Relaxed structures from a DFT study of the gas-phase reaction CH3C(O)OH + SiF(OSiH3)3 → HF + Si(OSiH3)3(OC(O)(CH3)); second reactant: a molecular model of a fluoride, surface modeled: silica

They can include metastable forms and fragments. Learned potentials proposed many of the starting structures.

The reactants' complex (2 C, 1 F, 13 H, 5 O and 4 Si atoms, singlet), relaxed in ωB97X-D3(BJ):
25
pbc="F F F"
C -0.371 -1.136 3.798
H 0.334 -0.807 4.577
H -1.389 -0.963 4.179
H -0.225 -2.2 3.578
C -0.159 -0.322 2.552
O 0.109 -0.784 1.46
O -0.299 0.991 2.765
H -0.166 1.447 1.91
F 0.04 1.942 0.14
Si 0.193 0.976 -1.14
O 1.592 0.204 -1.041
Si 2.711 -0.483 -0.05
H 4.02 -0.354 -0.737
H 2.777 0.24 1.244
H 2.41 -1.916 0.161
O 0.192 1.948 -2.426
Si -0.766 2.137 -3.752
H -0.125 3.145 -4.628
H -0.893 0.847 -4.476
H -2.115 2.607 -3.347
O -1.089 0.01 -1.215
Si -1.57 -1.541 -0.929
H -2.381 -1.603 0.309
H -2.425 -1.936 -2.078
H -0.404 -2.45 -0.852
